Relaxed crystal structures

Li2MgNi2O5 (Cm), relaxed in r2SCAN+U:
{"group": "Cm", "cell": {"a": 9.738, "b": 2.881, "c": 7.124, "beta": 121.27}, "sites": [["Ni", "2a", 0, 0, 0], ["Li", "2a", 0.2073, 0, 0.7984], ["Li", "2a", 0.7908, 0, 0.2081], ["Ni", "2a", 0.403, 0, 0.5957], ["Mg", "2a", 0.5978, 0, 0.4066], ["O", "2a", 0.9995, 0, 0.4995], ["O", "2a", 0.1876, 0, 0.2913], ["O", "2a", 0.8135, 0, 0.7087], ["O", "2a", 0.4143, 0, 0.0825], ["O", "2a", 0.5852, 0, 0.9149]]}

KNaNi2O4 (Cmcm), relaxed in r2SCAN+U:
{"group": "Cmcm", "cell": {"a": 2.866, "b": 5.447, "c": 22.076}, "sites": [["Na", "4a", 0, 0, 0], ["K", "4c", 0, 0.6256, 0.25], ["Ni", "8f", 0, 0.312, 0.1169], ["O", "8f", 0, 0.674, 0.0708], ["O", "8f", 0, 0.9519, 0.1624]]}

KNaNi2O4 (Pmm2), relaxed in r2SCAN+U:
{"group": "Pmm2", "cell": {"a": 3.368, "b": 4.099, "c": 7.599}, "sites": [["K", "1a", 0, 0, 0], ["Na", "1d", 0.5, 0.5, 0.3031], ["Ni", "1a", 0, 0, 0.568], ["Ni", "1d", 0.5, 0.5, 0.7387], ["O", "1a", 0, 0, 0.3352], ["O", "1b", 0, 0.5, 0.6162], ["O", "1c", 0.5, 0, 0.6888], ["O", "1d", 0.5, 0.5, 0.9742]]}
